Relaxed point defects in ScNbNi2Sn2 (I-42d)

Each is one defect in a periodic cell, named by the atoms that it adds and removes. Nearby atoms may have rearranged, and its site needn't be the most stable one. Unless it was free, the lattice is the bulk crystal's, which may come from another functional.

Nb in place of one Sc atom (Nb25Ni48Sc23Sn48, charge +2), relaxed in r2SCAN:
144
Lattice="-9.0282 -9.0282 -6.0308 9.0282 -9.0282 -6.0308 6.0188 -6.0188 12.0617" pbc="T T T"
Ni 1.54 -16.605 -10.606
Sn 2.991 -15.069 -9.037
Sc -0.016 -15.036 -9.034
Ni 1.51 -19.459 -7.544
Ni -4.522 -13.433 -7.536
Ni 1.504 -13.45 -7.55
Sn 0 -15.049 -6.059
Nb 0.002 -18.056 -6.027
Sn 3.013 -18.06 -5.992
Sc 3.01 -15.049 -6.038
Nb -6.008 -12.045 -6.02
Sn -3.005 -12.037 -5.997
Nb 0.002 -12.039 -6.033
Sn 3.006 -12.041 -6.003
Nb 6.011 -12.048 -6.044
Ni 7.489 -10.479 -4.577
Ni 4.621 -19.569 -4.514
Ni 1.407 -16.554 -4.525
Ni -1.403 -13.542 -4.524
Ni 4.623 -13.535 -4.529
Ni -4.619 -10.534 -4.524
Ni 1.409 -10.534 -4.528
Ni -1.406 -7.525 -4.523
Ni 4.619 -7.521 -4.522
Sn 3.013 -15.046 -3.051
Sn 3.005 -9.024 -3.05
Sn 3.03 -21.082 -3.023
Sn 0.005 -18.058 -2.979
Sc 3.01 -18.06 -3.012
Sn 6.021 -18.05 -2.983
Nb 0.004 -15.046 -3.016
Nb 6.021 -15.041 -3.014
Sn -6.01 -12.042 -2.976
Sc -3.005 -12.04 -3.016
Sn 0.006 -12.039 -2.987
Sc 3.015 -12.037 -3.017
Sn 6.039 -12.017 -3.008
Sc 9.044 -12.047 -3.002
Nb -6.007 -9.043 -3.005
Sn -3.005 -9.031 -3.049
Nb 0.003 -9.031 -3.017
Nb 6.012 -9.013 -3.006
Sn 9.028 -9.027 -3.043
Sc -3.017 -6.025 -3.017
Sn -0.004 -6.024 -2.983
Sc 3.002 -6.012 -3.014
Sn 6.009 -6.012 -2.978
Ni 4.567 -22.535 -1.455
Ni -1.504 -16.451 -1.506
Ni 4.515 -16.45 -1.507
Ni 1.508 -13.643 -1.509
Ni 7.528 -13.632 -1.515
Ni -1.504 -10.434 -1.509
Ni 4.524 -10.424 -1.519
Ni -4.522 -7.632 -1.515
Ni 1.504 -7.622 -1.508
Ni 7.52 -7.624 -1.515
Ni -1.507 -4.41 -1.508
Sn 6.018 -21.064 0.032
Sn 3.008 -18.05 -0.027
Sc 6.017 -18.051 0.001
Sn 0.001 -15.046 0.029
Nb 3.01 -15.044 0.001
Sn 6.021 -15.041 0.03
Nb 9.03 -15.041 0
Sn -3.008 -12.038 -0.034
Sc 0.002 -12.039 -0.005
Sn 3.013 -12.035 -0.036
Sc 6.02 -12.035 -0.007
Sn 9.035 -12.036 -0.023
Sc 12.04 -12.039 0.011
Nb -3.009 -9.031 0
Sn 0 -9.031 0.031
Nb 3.01 -9.031 -0.002
Sn 6.02 -9.027 0.036
Sn -3.011 -6.025 -0.035
Sc 0 -6.023 0.001
Sn 3.006 -6.022 -0.031
Sc 6.018 -6.018 0.003
Sn 0 -3.013 0.03
Nb 0 0 -0.001
Ni 4.412 -19.569 1.507
Ni 7.624 -16.552 1.506
Ni 1.599 -16.55 1.517
Ni -1.607 -13.541 1.515
Ni 4.416 -13.538 1.505
Ni 10.442 -13.544 1.517
Ni 1.607 -10.534 1.506
Ni 7.629 -10.53 1.508
Ni -1.606 -7.522 1.506
Ni 4.413 -7.523 1.506
Ni 1.606 -4.503 1.507
Nb 3.01 -18.052 3.015
Sn 6.015 -18.05 2.982
Nb 9.027 -18.057 3.015
Sc 12.025 -15.062 3.003
Sc 0.01 -15.032 3.003
Sn 3.015 -15.043 3.047
Sc 6.018 -15.043 3.015
Sn 9.025 -15.049 3.047
Nb -2.994 -12.027 3.007
Sn 0.004 -12.03 2.978
Nb 3.014 -12.037 3.016
Sn 6.022 -12.034 2.981
Nb 9.033 -12.037 3.018
Sc 0.001 -9.026 3.012
Sn 3.01 -9.029 3.046
Sc 6.018 -9.028 3.015
Sn 0.001 -6.02 2.983
Nb 3.01 -6.02 3.014
Sn 6.02 -6.019 2.983
Ni 4.512 -16.652 4.523
Ni 10.541 -16.654 4.523
Ni 1.495 -13.441 4.524
Ni 7.526 -13.439 4.524
Ni -1.505 -10.638 4.524
Ni 4.515 -10.634 4.524
Ni 10.54 -10.64 4.53
Ni 1.504 -7.422 4.523
Ni 4.515 -4.616 4.526
Sn 0.002 -15.047 6.001
Sc 3.013 -15.047 6.028
Sn 6.019 -15.047 5.998
Sc 9.025 -15.047 6.029
Sn 12.034 -15.047 6.001
Nb 0.007 -12.028 6.019
Nb 6.019 -12.038 6.032
Nb 12.028 -12.028 6.044
Sn -0.002 -9.024 5.997
Sc 3.008 -9.03 6.027
Sn 6.018 -9.028 5.997
Sc 9.028 -9.028 6.038
Nb 6.02 -6.02 6.028
Sn 3.012 -12.041 6.062
Sn 9.024 -12.037 6.068
Sn 3.011 -6.022 6.061
Ni 1.396 -10.541 7.534
Ni 7.418 -10.525 7.548
Ni 4.615 -7.527 7.547
Sn 3.002 -9.038 9.008
Nb 6.006 -9.038 9.038
Sn 9.007 -9.008 9.036
Sn 6.018 -6.019 9.075
Ni 7.47 -7.559 10.607

One interstitial Ni atom (Nb24Ni49Sc24Sn48, charge +2, atomic moments summing to 1.9 μB), relaxed in r2SCAN:
145
Lattice="-9.0282 -9.0282 -6.0308 9.0282 -9.0282 -6.0308 6.0188 -6.0188 12.0617" pbc="T T T"
Ni 1.602 -16.553 -10.555
Sn -0.001 -18.049 -9.076
Sn -3.011 -15.04 -9.013
Sc -0.003 -15.042 -9.047
Sn 3.004 -15.045 -9.019
Ni 1.511 -19.452 -7.531
Ni -4.514 -13.441 -7.534
Ni 1.507 -13.44 -7.536
Sn -0.006 -15.047 -6.062
Nb 5.969 -11.989 -6.081
Nb 0.001 -18.051 -6.025
Sn 3.011 -18.055 -5.991
Sc 2.988 -15.05 -6.035
Sc -3.007 -15.045 -6.029
Nb -6.006 -12.032 -6.036
Sn -3.005 -12.038 -5.997
Nb -0.003 -12.039 -6.029
Sn 3 -12.034 -6
Sc -3.009 -9.03 -6.033
Ni 4.618 -19.561 -4.523
Ni 1.407 -16.548 -4.522
Ni 7.457 -13.55 -4.53
Ni -1.406 -13.543 -4.521
Ni 4.656 -13.542 -4.522
Ni 7.424 -10.567 -4.523
Ni -4.614 -10.536 -4.525
Ni 1.407 -10.538 -4.523
Ni -1.406 -7.525 -4.522
Ni 4.618 -7.525 -4.52
Sn -3.007 -9.035 -3.052
Sn 3.011 -9.031 -3.052
Sc 3.005 -18.063 -3.01
Sn 6.02 -18.065 -2.986
Sn 3 -15.052 -3.043
Nb 5.969 -15.095 -2.962
Sn -3.005 -15.048 -3.046
Nb -0.003 -15.047 -3.014
Sn -6.011 -12.04 -2.985
Sc -3.008 -12.041 -3.015
Sn -0.006 -12.039 -2.982
Sc 2.99 -12.035 -3.009
Sc 9.074 -11.995 -2.972
Nb -6.018 -9.03 -3.018
Nb 0.001 -9.034 -3.018
Nb 6.014 -9.014 -3.005
Sc -3.015 -6.026 -3.043
Sn -0.003 -6.021 -2.99
Sc 3.011 -6.02 -3.015
Sn 5.977 -11.996 -2.938
Ni 4.514 -22.473 -1.504
Ni -1.505 -16.452 -1.506
Ni 4.5 -16.464 -1.491
Ni 1.505 -13.644 -1.509
Ni 7.515 -13.639 -1.543
Ni -1.507 -10.434 -1.504
Ni 4.507 -10.421 -1.493
Ni -4.524 -7.636 -1.522
Ni 1.51 -7.633 -1.514
Ni 7.521 -7.623 -1.509
Ni -1.514 -4.418 -1.467
Sn -3.056 -6.064 -0.078
Nb 3.009 -21.063 0.002
Sn 6.018 -21.062 0.032
Sn 3 -18.061 -0.022
Sc 6.016 -18.061 0.004
Sn -0.002 -15.049 0.033
Nb 3.002 -15.048 0.008
Sn 6.016 -15.046 0.041
Nb 9.033 -15.048 0.007
Sc -6.016 -12.038 0.002
Sn -3.011 -12.046 -0.031
Sc -0.002 -12.044 0.001
Sn 3.004 -12.04 -0.026
Sc 6.014 -12.031 0.029
Sn 9.026 -12.035 -0.023
Nb -3.015 -9.043 -0.008
Sn -0.002 -9.036 0.032
Nb 3.01 -9.028 0.003
Sn 6.022 -9.022 0.039
Sc 0.047 -6.064 -0.043
Sn 3.017 -6.018 -0.028
Sn 0.029 -2.979 0.008
Ni 4.415 -19.561 1.51
Ni 1.602 -16.551 1.511
Ni 7.622 -16.546 1.503
Ni -1.607 -13.545 1.508
Ni 4.416 -13.544 1.508
Ni 10.432 -13.543 1.504
Ni 1.601 -10.532 1.509
Ni 7.623 -10.532 1.51
Ni -1.604 -7.486 1.509
Ni 4.414 -7.522 1.51
Ni 1.585 -4.515 1.509
Sn 0.004 -18.059 2.982
Nb 3.01 -18.056 3.019
Sn 6.017 -18.053 2.986
Nb 9.021 -18.054 3.009
Sc 0 -15.047 3.014
Sn 3.008 -15.047 3.049
Sc 6.016 -15.043 3.022
Sn 9.02 -15.039 3.043
Sc 12.036 -15.044 3.013
Nb -3.01 -12.041 3.016
Sn -0.001 -12.044 2.984
Nb 3.008 -12.039 3.016
Sn 6.018 -12.037 2.994
Nb 9.027 -12.036 3.019
Sn 12.037 -12.039 2.986
Sc 0.004 -9.047 3.018
Sn 3.011 -9.032 3.045
Sc 6.019 -9.028 3.019
Sn 9.027 -9.027 3.049
Sn 0.029 -6.049 3.01
Nb 3.022 -6.026 3.023
Ni 4.514 -16.652 4.525
Ni 10.518 -16.64 4.507
Ni 1.503 -13.442 4.523
Ni 7.523 -13.44 4.528
Ni -1.506 -10.632 4.519
Ni 4.512 -10.633 4.524
Ni 10.53 -10.634 4.524
Ni 1.515 -7.431 4.533
Ni 4.513 -4.617 4.522
Sc -3.005 -15.03 6.028
Sn 0.002 -15.045 6
Sn 6.017 -15.048 6.003
Sc 9.023 -15.041 6.03
Sn 12.038 -15.038 6.003
Nb -0.001 -12.038 6.029
Nb 6.017 -12.037 6.032
Sn -0.004 -9.03 6
Sc 3.011 -9.032 6.029
Sn 6.017 -9.03 5.999
Sc 9.025 -9.03 6.031
Nb 6.019 -6.022 6.032
Sn 3.009 -12.04 6.054
Sn 9.028 -12.036 6.066
Sn 3.014 -6.019 6.067
Ni 1.406 -10.531 7.538
Ni 7.42 -10.531 7.544
Ni 4.613 -7.53 7.543
Sn 3.008 -9.031 9.008
Nb 6.025 -9.027 9.041
Sn 6.016 -6.019 9.076
Ni 7.533 -7.617 10.545

Sc in place of one Nb atom (Nb23Ni48Sc25Sn48, charge -2), relaxed in r2SCAN:
144
Lattice="-9.0282 -9.0282 -6.0308 9.0282 -9.0282 -6.0308 6.0188 -6.0188 12.0617" pbc="T T T"
Ni 1.603 -16.547 -10.56
Sc -0.017 -15.058 -9.033
Sn 3.004 -15.052 -9.008
Ni 1.566 -19.508 -7.598
Ni -4.524 -13.436 -7.547
Ni 1.508 -13.434 -7.539
Sn -0.005 -15.052 -6.065
Sn 3.005 -18.052 -5.997
Sc 2.999 -15.057 -6.016
Sn -3.01 -12.045 -6.004
Nb -0.001 -12.044 -6.03
Sn 3.011 -12.041 -5.995
Nb 6.019 -12.036 -6.027
Sc -3.012 -9.032 -6.03
Sc 3.007 -9.03 -6.031
Sc 9.026 -9.027 -6.024
Ni 4.622 -19.564 -4.523
Ni 1.453 -16.489 -4.464
Ni -1.409 -13.535 -4.524
Ni 4.622 -13.532 -4.518
Ni -4.606 -10.538 -4.535
Ni 1.406 -10.533 -4.522
Ni 7.425 -10.534 -4.531
Ni -1.408 -7.525 -4.521
Ni 4.602 -7.52 -4.534
Sn 6.015 -18.054 -2.986
Sc 2.995 -18.041 -3.03
Nb 0.012 -15.053 -3.023
Sn 3.026 -15.028 -3.032
Nb 6.024 -15.042 -3.013
Sc -3.006 -12.04 -3.017
Sn 0.003 -12.043 -2.983
Sc 3.01 -12.032 -3.013
Sn 6.027 -12.029 -2.976
Sc 9.042 -12.025 -3.002
Nb -6.024 -9.038 -3.008
Sn -3.014 -9.03 -3.047
Nb 0 -9.032 -3.015
Sn 3.01 -9.025 -3.048
Nb 6.026 -9.017 -3.007
Sn 9.026 -9.026 -3.039
Sc -3.016 -6.02 -3.013
Sn -0.004 -6.019 -2.984
Sc 3.001 -6.02 -3.021
Sn 6.002 -6.002 -3.003
Ni 7.461 -7.575 -1.569
Ni 4.513 -22.471 -1.51
Ni -1.509 -16.454 -1.502
Ni 4.522 -16.451 -1.502
Ni 1.508 -13.633 -1.496
Ni 7.522 -13.647 -1.504
Ni -1.503 -10.435 -1.509
Ni 4.504 -10.435 -1.507
Ni -4.506 -7.619 -1.507
Ni 1.499 -7.622 -1.51
Ni -1.505 -4.414 -1.507
Sn 6.016 -21.065 0.036
Sn 3.008 -18.053 -0.039
Sc 6.018 -18.054 0
Sn -0.001 -15.047 0.03
Nb 3.009 -15.046 0
Sn 6.019 -15.044 0.038
Nb 9.028 -15.041 0.003
Sn -3.012 -12.039 -0.034
Sc -0.001 -12.038 0
Sn 3.012 -12.036 -0.025
Sc 6.027 -12.026 0.016
Sn 9.032 -12.031 -0.03
Sc 12.025 -12.028 -0.015
Nb -3.013 -9.028 -0.001
Sn -0.001 -9.029 0.033
Nb 3.012 -9.028 -0.002
Sn 6.023 -9.033 0.033
Sc 9.027 -9.029 -0.001
Sn -3.014 -6.017 -0.027
Sc -0.003 -6.02 0.001
Sn 3.009 -6.02 -0.038
Sc 6.028 -6.03 -0.018
Sn 0 -3.01 0.037
Nb 3.009 -3.01 -0.003
Ni 4.416 -19.552 1.499
Ni 1.6 -16.551 1.507
Ni 7.622 -16.554 1.51
Ni 10.436 -13.551 1.509
Ni -1.605 -13.541 1.508
Ni 4.406 -13.55 1.514
Ni 1.6 -10.533 1.512
Ni -1.603 -7.522 1.508
Ni 4.406 -7.522 1.505
Ni 1.602 -4.521 1.5
Ni 7.573 -10.595 1.568
Nb 3.01 -18.054 3.011
Sn 6.017 -18.061 2.985
Nb 9.029 -18.056 3.017
Sn 3.004 -15.05 3.049
Sc 6.017 -15.055 3.017
Sc -0.004 -15.046 3.015
Sn 9.027 -15.045 3.049
Sc 12.034 -15.044 3.018
Sn 5.999 -12.054 3.001
Nb -3.012 -12.036 3.018
Sn -0.005 -12.036 2.986
Nb 3.006 -12.036 3.018
Nb 9.017 -12.03 3.008
Sn 12.032 -12.032 2.976
Sc -0.003 -9.025 3.016
Sn 3.011 -9.028 3.046
Sc 6.027 -9.042 3.001
Sn 9.027 -9.028 3.036
Sn 0.001 -6.013 2.985
Nb 3.013 -6.02 3.014
Sn 6.025 -6.026 2.975
Sn 3.026 -3.028 3.03
Ni 4.511 -16.652 4.522
Ni 10.531 -16.652 4.525
Ni 7.516 -13.453 4.532
Ni 1.501 -13.444 4.525
Ni -1.507 -10.63 4.524
Ni 4.503 -10.631 4.531
Ni 10.534 -10.631 4.527
Ni 1.505 -7.424 4.523
Ni 4.522 -4.622 4.52
Sn 6.015 -15.052 6.003
Sn -0.002 -15.047 6.002
Sn 12.035 -15.045 6.002
Nb -0.001 -12.036 6.035
Nb 6.015 -12.04 6.031
Nb 12.036 -12.037 6.026
Sn -0.002 -9.026 6
Sc 3.006 -9.025 6.032
Sn 6.015 -9.029 5.995
Sc 9.026 -9.029 6.02
Nb 6.018 -6.019 6.028
Sn 3.005 -12.039 6.068
Sn 9.023 -12.038 6.056
Sn 3.01 -6.015 6.062
Ni 1.404 -10.532 7.54
Ni 7.419 -10.532 7.537
Ni 4.611 -7.524 7.54
Sn 3.007 -9.027 9.017
Nb 6.018 -9.027 9.047
Sn 9.022 -9.024 9.009
Sn 6.016 -6.018 9.078
Ni 7.519 -7.622 10.553

One Sc vacancy (Nb24Ni48Sc23Sn48, charge -3), relaxed in r2SCAN:
143
Lattice="-9.0282 -9.0282 -6.0308 9.0282 -9.0282 -6.0308 6.0188 -6.0188 12.0617" pbc="T T T"
Ni 1.659 -16.499 -10.504
Sc 0.011 -15.06 -9.06
Sn 3.028 -15.027 -8.995
Ni 1.481 -19.45 -7.552
Ni -4.502 -13.454 -7.545
Ni 1.508 -13.431 -7.525
Sn 0 -15.046 -6.07
Sn 3.002 -18.052 -6.012
Sc 3.01 -15.045 -6.026
Sn -3.018 -12.037 -5.999
Nb -0.001 -12.034 -6.029
Sn 3.02 -12.033 -5.993
Nb 6.03 -12.024 -6.021
Sc -3.051 -9.029 -6.029
Sc 3.05 -9.029 -6.03
Ni 4.601 -19.55 -4.538
Ni 1.403 -16.547 -4.528
Ni 4.601 -13.553 -4.51
Ni -1.408 -13.542 -4.522
Ni 7.368 -10.586 -4.473
Ni -4.621 -10.521 -4.531
Ni 1.405 -10.53 -4.519
Ni -1.407 -7.521 -4.52
Ni 4.621 -7.537 -4.532
Sn 9.027 -9.028 -3.206
Sc 3.004 -18.056 -3.023
Sn 6.014 -18.068 -2.986
Sn 3.004 -15.05 -3.041
Nb 6.015 -15.055 -3.012
Nb -0.005 -15.048 -3.015
Sn 5.998 -12.056 -2.963
Sc -3.021 -12.03 -3.016
Sn -0.006 -12.035 -2.981
Sc 3.004 -12.038 -3.012
Sc 9.014 -12.026 -3.031
Nb -6.034 -9.017 -3.028
Sn -3.018 -9.022 -3.046
Nb -0.001 -9.023 -3.013
Sn 3.017 -9.029 -3.045
Nb 6.033 -9.039 -3.027
Sc -3.002 -6.007 -3.009
Sn 0.004 -6.007 -2.983
Sc 3.019 -6.025 -3.021
Sn 6.027 -6.03 -2.991
Ni 4.462 -22.417 -1.559
Ni -1.505 -16.454 -1.508
Ni 4.51 -16.462 -1.507
Ni 7.513 -13.656 -1.498
Ni 1.497 -13.643 -1.504
Ni -1.505 -10.431 -1.505
Ni 4.499 -10.443 -1.492
Ni -4.504 -7.61 -1.497
Ni 1.505 -7.619 -1.509
Ni 7.542 -7.635 -1.518
Ni -1.491 -4.404 -1.497
Sn 6.026 -21.207 0.029
Sn 3.011 -18.074 -0.035
Sc 6.019 -18.107 -0.001
Sn -0.003 -15.053 0.041
Nb 3.008 -15.055 0.001
Sn 6.014 -15.069 0.036
Nb 9.023 -15.052 0.001
Sn -3.016 -12.04 -0.023
Sc -0.01 -12.04 0.01
Sn 3 -12.042 -0.024
Sc 6.012 -12.045 0.005
Sn 9.017 -12.037 -0.044
Sc 12.027 -12.032 -0.015
Nb -3.011 -9.022 0.001
Sn -0.001 -9.015 0.035
Nb 3.006 -9.024 0.003
Sn 6.019 -9.029 0.023
Nb 9.024 -9.027 -0.033
Sn -3.006 -6.006 -0.025
Sc 0 -5.974 0
Sn 3.009 -6.008 -0.031
Sc 6.023 -6.023 -0.007
Nb 2.998 -2.997 -0.008
Sn -0.005 -2.87 0.031
Ni 4.425 -19.571 1.503
Ni 1.614 -16.559 1.497
Ni 7.621 -16.556 1.51
Ni -1.615 -13.562 1.515
Ni 4.41 -13.55 1.511
Ni 10.42 -13.539 1.495
Ni 1.599 -10.531 1.511
Ni 7.612 -10.536 1.502
Ni -1.603 -7.521 1.511
Ni 4.415 -7.521 1.508
Ni 1.595 -4.509 1.507
Nb 3.016 -18.068 3.013
Sn 6.021 -18.065 2.983
Nb 9.037 -18.051 3.022
Sc -0.014 -15.057 3.029
Sc 6.017 -15.054 3.019
Sn 9.032 -15.046 3.048
Sc 12.048 -15.036 3.029
Nb -3.02 -12.054 3.027
Sn -0.009 -12.045 2.989
Nb 3 -12.042 3.022
Sn 6.013 -12.04 2.987
Nb 9.022 -12.037 3.009
Sn 12.019 -12.022 2.959
Sc -0.008 -9.033 3.024
Sn 3.005 -9.026 3.05
Sc 6.015 -9.027 3.016
Sn 9.021 -9.027 3.029
Sn -0.001 -6.014 2.984
Nb 3.005 -6.012 3.017
Sn 6.016 -6.016 2.993
Sn 3 -3 3.039
Sn 3 -15.054 3.052
Ni 4.514 -16.652 4.525
Ni 10.538 -16.64 4.528
Ni 1.501 -13.45 4.527
Ni 7.521 -13.446 4.523
Ni -1.517 -10.642 4.529
Ni 4.509 -10.63 4.524
Ni 10.519 -10.625 4.508
Ni 1.504 -7.424 4.527
Ni 4.508 -4.609 4.524
Sn -0.139 -15.054 6.002
Sn 6.016 -15.047 6.003
Sn 12.175 -15.041 6.002
Nb 12.049 -12.052 6.02
Nb -0.012 -12.049 6.04
Nb 6.017 -12.038 6.031
Sn -0.003 -9.039 6.004
Sc 3.012 -9.022 6.042
Sn 6.017 -9.025 6.008
Sc 9.028 -9.034 6.02
Sn 3.001 -12.037 6.067
Sn 9.039 -12.044 6.057
Sn 3.009 -6.014 6.071
Nb 6.016 -6.017 6.06
Ni 1.418 -10.521 7.547
Ni 7.433 -10.545 7.523
Ni 4.624 -7.501 7.548
Sn 3.02 -9.017 9.023
Sn 9.047 -9.048 8.994
Nb 6.029 -9.012 9.058
Sn 6.018 -6.018 9.231
Ni 7.576 -7.677 10.503

One Nb vacancy (Nb23Ni48Sc24Sn48, charge -5), relaxed in r2SCAN:
143
Lattice="-9.0282 -9.0282 -6.0308 9.0282 -9.0282 -6.0308 6.0188 -6.0188 12.0617" pbc="T T T"
Ni 1.598 -16.54 -10.562
Sc -0.025 -15.064 -9.023
Sn 2.999 -15.055 -9.002
Ni 1.621 -19.565 -7.651
Ni -4.534 -13.428 -7.558
Ni 1.502 -13.439 -7.53
Sn -0.009 -15.191 -6.057
Sn 2.874 -18.047 -6.004
Sc 2.99 -15.067 -6.003
Sn -3.004 -12.06 -6.01
Nb 0.001 -12.072 -6.029
Sn 3.011 -12.047 -5.992
Nb 6.023 -12.031 -6.021
Sc -3.013 -9.041 -6.029
Sc 3.005 -9.034 -6.028
Sc 9.026 -9.026 -5.984
Ni -4.591 -10.551 -4.552
Ni 4.587 -7.51 -4.551
Ni 4.62 -19.558 -4.528
Ni -1.397 -13.546 -4.54
Ni 4.635 -13.522 -4.514
Ni 1.412 -10.54 -4.513
Ni 7.435 -10.538 -4.531
Ni -1.416 -7.532 -4.516
Ni 1.513 -16.438 -4.409
Sc 2.992 -18.031 -3.04
Sn 6.01 -18.049 -2.986
Nb 0.022 -15.066 -3.027
Sn 3.048 -15.009 -3.011
Nb 6.033 -15.034 -3.004
Sc -2.995 -12.052 -3.027
Sn 0.006 -12.055 -2.983
Sc 3.024 -12.024 -3.001
Sn 6.035 -12.022 -2.967
Sc 9.056 -12.018 -2.99
Nb -6.034 -9.048 -3.003
Sn -3.022 -9.038 -3.043
Nb -0.001 -9.039 -3.011
Sn 3.021 -9.025 -3.045
Nb 6.035 -9.009 -3.003
Sc -3.024 -6.027 -3.002
Sn -0.009 -6.022 -2.984
Sc 2.998 -6.018 -3.03
Sn 5.981 -5.986 -3.026
Sn 9.03 -9.028 -2.919
Ni 7.412 -7.519 -1.624
Ni 4.513 -22.47 -1.507
Ni -1.514 -16.461 -1.5
Ni 4.535 -16.445 -1.488
Ni 1.518 -13.618 -1.48
Ni 7.534 -13.642 -1.494
Ni -1.504 -10.442 -1.51
Ni 4.513 -10.426 -1.489
Ni -4.511 -7.627 -1.494
Ni 1.5 -7.62 -1.516
Ni -1.504 -4.418 -1.506
Sn 3.003 -18.048 -0.05
Sn 6.013 -21.063 0.042
Sc 6.018 -18.05 0.002
Sn -0.004 -15.047 0.022
Nb 3.008 -15.042 0.005
Sn 6.026 -15.033 0.045
Nb 9.03 -15.015 0.004
Sn -3.018 -12.039 -0.034
Sc 0 -12.037 0.002
Sn 3.021 -12.029 -0.019
Sc 6.04 -12.017 0.028
Sc 12.02 -12.018 -0.025
Sn 9.039 -11.895 -0.022
Nb -3.035 -9.028 0.001
Sn 0 -9.029 0.032
Nb 3.035 -9.029 -0.001
Sn 6.159 -9.038 0.026
Sn -3.019 -6.021 -0.023
Sc 0 -6.023 0.001
Sn 3.019 -6.027 -0.045
Sc 6.038 -6.044 -0.03
Sn 0.003 -3.011 0.042
Nb 3.009 -3.012 -0.012
Ni 4.412 -19.54 1.488
Ni 7.617 -16.551 1.519
Ni 1.592 -16.549 1.501
Ni 4.397 -13.556 1.524
Ni -1.607 -13.541 1.512
Ni 10.43 -13.544 1.496
Ni 1.598 -10.536 1.518
Ni -1.599 -7.518 1.512
Ni 4.411 -7.532 1.495
Ni 1.609 -4.534 1.487
Ni 7.515 -10.647 1.624
Sn 9.026 -9.027 2.914
Nb 3.003 -18.053 3.003
Sn 6.016 -18.07 2.988
Nb 9.022 -18.06 3.024
Sc 6.014 -15.061 3.025
Sc -0.009 -15.046 3.015
Sn 9.024 -15.035 3.05
Sc 12.03 -15.035 3.016
Sn 5.981 -12.074 3.023
Nb -3.02 -12.031 3.017
Sn -0.008 -12.036 2.989
Nb 2.997 -12.041 3.024
Nb 9.006 -12.022 3.002
Sn 12.029 -12.028 2.973
Sc 6.033 -9.053 2.991
Sc 0 -9.021 3.017
Sn 3.016 -9.031 3.044
Sn 0.009 -6.007 2.989
Nb 3.022 -6.031 3.007
Sn 6.033 -6.034 2.967
Sn 3.047 -3.047 3.011
Sn 2.997 -15.053 3.052
Ni 4.506 -16.658 4.519
Ni 10.53 -16.649 4.524
Ni 1.495 -13.448 4.53
Ni -1.509 -10.625 4.525
Ni 4.489 -10.637 4.543
Ni 10.534 -10.623 4.522
Ni 1.511 -7.425 4.523
Ni 4.534 -4.634 4.516
Ni 7.501 -13.471 4.551
Sn 6.009 -15.072 6.012
Sn -0.007 -15.049 6.01
Sn 12.037 -15.046 6.009
Nb -0.009 -12.033 6.04
Nb 6.009 -12.048 6.037
Sn 9.019 -12.033 6.044
Nb 12.029 -12.031 6.017
Sn -0.002 -9.013 6.003
Sc 3.004 -9.025 6.035
Sn 6.011 -9.031 5.989
Sc 9.023 -9.029 5.977
Nb 6.02 -6.023 6.027
Sn 2.998 -12.044 6.075
Sn 3.008 -6.008 6.062
Ni 1.402 -10.532 7.543
Ni 7.413 -10.532 7.533
Ni 4.608 -7.524 7.543
Sn 3.006 -9.028 9.02
Nb 6.013 -9.028 9.047
Sn 9.018 -9.024 8.99
Sn 6.012 -6.016 9.091
Ni 7.517 -7.621 10.549
